Relaxed structures: Fm-3m Na2Se(110) on C2/c BiVO4(11-1)

3 cells of Na2Se(110) on 3 of BiVO4(11-1), with [001] along [112]; the film is strained by +4.3% and −3.3% in the plane and +0.0% along its normal. The learned potential PET-MAD placed the film on the substrate, for up to three pairs of terminations. DFT then relaxed up to 6 Å on each side of the interface, with the rest of the substrate held and the rest of the film rigid, and the same atoms of each slab alone.

The interface (24 Bi, 48 Na, 96 O, 24 Se and 24 V atoms), relaxed in r2SCAN+rVV10:
216
Lattice="-2.5597 6.3216 0 -12.7934 -6.3216 0 0 0 50.4" pbc="T T F"
O -11.943 -1.869 7.046
O -6.826 -1.869 7.046
O -4.268 4.453 7.046
Bi -10.269 0.012 7.267
Bi -5.151 0.012 7.267
Bi -0.034 0.012 7.267
O -13.422 -4.153 7.449
O -10.864 2.168 7.449
O -5.747 2.168 7.449
O -10.961 -5.207 7.904
O -8.403 1.114 7.904
O -3.285 1.114 7.904
V -12.902 -2.681 8.115
V -7.784 -2.681 8.115
V -5.226 3.641 8.115
O -14.329 -1.641 8.402
O -9.211 -1.641 8.402
O -4.093 -1.641 8.402
O -11.356 -0.081 9.117
O -6.238 -0.081 9.117
O -1.121 -0.081 9.117
V -12.767 0.969 9.403
V -7.649 0.969 9.403
V -2.532 0.969 9.403
O -12.089 -2.909 9.659
O -6.971 -2.909 9.659
O -4.413 3.413 9.659
O -9.539 -3.954 10.173
O -6.981 2.368 10.173
O -1.863 2.368 10.173
O -13.952 0.374 10.435
O -8.834 0.374 10.435
O -3.716 0.374 10.435
Bi -10.274 -1.753 10.506
Bi -5.156 -1.753 10.506
Bi -2.598 4.568 10.506
Bi -12.812 -4.308 11.738
Bi -10.254 2.014 11.738
Bi -5.136 2.014 11.738
O -11.545 -0.1 11.876
O -6.428 -0.1 11.876
O -1.31 -0.1 11.876
O -13.514 -2.045 12.089
O -8.396 -2.045 12.089
O -5.838 4.277 12.089
O -10.955 -2.995 12.509
O -8.397 3.327 12.509
O -3.279 3.327 12.509
V -12.791 -0.69 12.887
V -7.673 -0.69 12.887
V -2.555 -0.691 12.887
O -14.061 0.441 13.167
O -8.944 0.441 13.167
O -3.826 0.441 13.167
O -11.52 1.874 13.768
O -6.403 1.874 13.768
O -1.285 1.874 13.768
V -10.232 -3.316 14.048
V -7.674 3.005 14.048
V -2.556 3.005 14.048
O -12.067 -1.012 14.426
O -6.95 -1.012 14.426
O -4.392 5.309 14.426
O -9.509 -1.962 14.846
O -4.391 -1.962 14.846
O -1.833 4.359 14.846
O -11.503 -3.871 15.072
O -8.945 2.45 15.072
O -3.827 2.45 15.072
Bi -12.791 -5.975 15.222
Bi -10.232 0.347 15.222
Bi -5.115 0.347 15.222
Bi -12.791 -2.288 16.387
Bi -7.674 -2.288 16.387
Bi -5.116 4.034 16.387
O -8.962 -4.391 16.537
O -6.404 1.93 16.537
O -1.286 1.93 16.537
O -13.515 0.021 16.764
O -8.398 0.021 16.764
O -3.28 0.021 16.764
O -10.956 -0.929 17.183
O -5.839 -0.929 17.183
O -3.281 5.393 17.183
V -10.232 -4.946 17.562
V -7.674 1.375 17.562
V -2.557 1.375 17.562
O -11.503 -3.815 17.841
O -8.945 2.506 17.841
O -3.828 2.506 17.841
O -14.08 -2.382 18.443
O -8.962 -2.382 18.443
O -6.404 3.94 18.443
V -10.233 -1.251 18.722
V -5.116 -1.251 18.722
V -2.558 5.071 18.722
O -12.069 1.054 19.1
O -6.951 1.054 19.1
O -1.834 1.054 19.1
O -14.662 0.098 19.538
O -9.549 0.098 19.537
O -4.409 0.097 19.498
O -11.52 -1.825 19.699
O -6.401 -1.803 19.743
O -3.797 4.477 19.738
Bi -12.769 -3.838 19.87
Bi -5.069 2.402 19.877
Bi -10.203 2.455 19.893
Bi -7.654 -0.181 21.034
Bi -2.47 -0.211 21.09
Bi -12.775 -0.098 21.101
O -6.378 3.967 21.218
O -14.027 -2.35 21.301
O -8.843 -2.348 21.273
O -3.211 2.053 21.33
O -8.433 2.128 21.432
O -10.99 -4.186 21.47
O -5.86 1.021 21.846
O -11.053 1.17 22.046
O -0.794 1.006 22.132
V -10.179 -2.837 22.233
V -2.533 3.373 22.238
V -7.681 3.479 22.203
O -11.322 -1.602 22.314
O -6.317 -1.648 22.46
O -3.799 4.516 22.475
O -3.688 -0.348 23.122
O -13.948 -0.331 23.267
O -8.822 -0.181 23.272
V -5.04 0.68 23.338
V -12.793 -5.686 23.627
V -10.286 0.818 23.575
O -4.319 2.148 23.847
O -7.004 3.152 23.768
O -1.863 3.178 23.82
O -9.658 -2.956 23.882
Bi -12.772 -2.034 24.335
O -9.703 2.202 24.305
O -12.183 -4.296 24.392
Bi -5.097 4.073 24.421
Bi -7.792 -1.693 24.459
O -6.046 0.118 24.596
O -11.39 0.153 24.682
O -1.018 -0.092 24.79
Na -7.663 1.752 25.339
Na -10.225 -4.374 25.578
Na -2.321 1.798 25.564
Se -8.525 -0.462 26.835
Na -3.123 5.252 26.836
Na -5.69 -0.19 26.893
Se -4.778 2.687 26.887
Se -13.328 -2.08 26.963
Na -11.206 -0.189 27.024
Se -9.476 -4.339 28.896
Na -9.05 1.696 28.979
Na -12.315 -3.669 29.074
Se -5.302 -1.867 29.191
Na -8.097 -1.764 29.232
Se -1.071 0.214 29.231
Na -3.802 0.867 29.156
Na -13.657 -0.372 29.268
Na -5.134 4.036 29.308
Na -10.153 -2.478 31.532
Se -12.962 -1.96 31.532
Na -5.888 -0.371 31.532
Se -8.698 0.148 31.532
Na -11.506 0.672 31.531
Na -1.624 1.736 31.532
Se -4.433 2.255 31.532
Na -7.241 2.779 31.531
Na -2.977 4.886 31.531
Se -9.55 -4.067 33.913
Na -12.358 -3.543 33.913
Se -5.286 -1.96 33.913
Na -8.093 -1.435 33.913
Na -13.565 -0.371 33.914
Se -1.021 0.148 33.913
Na -3.829 0.672 33.913
Na -9.3 1.736 33.914
Na -5.036 3.843 33.914
Na -10.153 -2.478 36.295
Se -12.962 -1.96 36.295
Na -5.888 -0.371 36.295
Se -8.698 0.148 36.295
Na -11.506 0.672 36.294
Na -1.624 1.736 36.295
Se -4.433 2.255 36.295
Na -7.241 2.779 36.294
Na -2.977 4.886 36.294
Se -9.55 -4.067 38.676
Na -12.358 -3.543 38.676
Se -5.286 -1.96 38.676
Na -8.093 -1.435 38.676
Na -13.565 -0.371 38.676
Se -1.021 0.148 38.676
Na -3.829 0.672 38.676
Na -9.3 1.736 38.676
Na -5.036 3.843 38.676
Na -10.156 -2.49 41.033
Na -5.892 -0.383 41.033
Na -11.5 0.681 41.03
Na -1.627 1.724 41.033
Na -7.236 2.789 41.03
Na -2.971 4.896 41.03
Se -12.961 -1.96 41.115
Se -8.696 0.147 41.115
Se -4.432 2.254 41.115
Se -9.543 -4.068 43.356
Na -12.334 -3.712 43.356
Se -5.279 -1.961 43.356
Na -8.069 -1.605 43.356
Na -13.577 -0.209 43.363
Se -1.014 0.146 43.356
Na -3.805 0.502 43.356
Na -9.313 1.898 43.363
Na -5.048 4.005 43.363

The strained slab of Fm-3m Na2Se(110) alone (48 Na and 24 Se atoms), relaxed in r2SCAN+rVV10:
72
Lattice="-2.5597 6.3216 0 -12.7934 -6.3216 0 0 0 30.24" pbc="T T F"
Na -10.137 -2.327 6.862
Se -12.928 -1.973 6.868
Na -5.873 -0.22 6.862
Se -8.663 0.134 6.868
Na -11.453 0.491 6.867
Na -1.608 1.887 6.862
Se -4.399 2.241 6.868
Na -7.189 2.598 6.867
Na -2.924 4.705 6.867
Se -9.52 -4.079 9.11
Se -5.256 -1.972 9.11
Se -0.991 0.135 9.11
Na -12.324 -3.545 9.193
Na -8.06 -1.438 9.193
Na -13.539 -0.394 9.19
Na -3.795 0.669 9.193
Na -9.275 1.713 9.19
Na -5.01 3.82 9.19
Na -10.125 -2.491 11.547
Se -12.935 -1.972 11.547
Na -5.86 -0.384 11.547
Se -8.67 0.135 11.547
Na -11.478 0.659 11.547
Na -1.596 1.724 11.547
Se -4.406 2.242 11.547
Na -7.213 2.766 11.547
Na -2.949 4.873 11.547
Se -9.522 -4.079 13.929
Na -12.33 -3.555 13.928
Se -5.258 -1.972 13.929
Na -8.066 -1.448 13.928
Na -13.537 -0.384 13.929
Se -0.993 0.135 13.929
Na -3.801 0.659 13.928
Na -9.272 1.724 13.929
Na -5.008 3.831 13.929
Na -10.125 -2.491 16.31
Se -12.935 -1.972 16.31
Na -5.86 -0.384 16.31
Se -8.67 0.135 16.31
Na -11.478 0.659 16.309
Na -1.596 1.724 16.31
Se -4.406 2.242 16.31
Na -7.213 2.766 16.309
Na -2.949 4.873 16.309
Se -9.522 -4.079 18.691
Na -12.33 -3.555 18.691
Se -5.258 -1.972 18.691
Na -8.066 -1.448 18.691
Na -13.537 -0.384 18.692
Se -0.993 0.135 18.691
Na -3.801 0.659 18.691
Na -9.272 1.724 18.692
Na -5.008 3.831 18.692
Na -10.128 -2.503 21.048
Na -5.864 -0.396 21.048
Na -11.473 0.669 21.045
Na -1.599 1.711 21.048
Na -7.208 2.776 21.045
Na -2.944 4.883 21.045
Se -12.933 -1.973 21.13
Se -8.668 0.134 21.13
Se -4.404 2.242 21.13
Se -9.515 -4.081 23.372
Na -12.306 -3.725 23.371
Se -5.251 -1.974 23.372
Na -8.041 -1.618 23.371
Na -13.549 -0.222 23.378
Se -0.986 0.134 23.372
Na -3.777 0.489 23.371
Na -9.285 1.885 23.378
Na -5.021 3.993 23.378
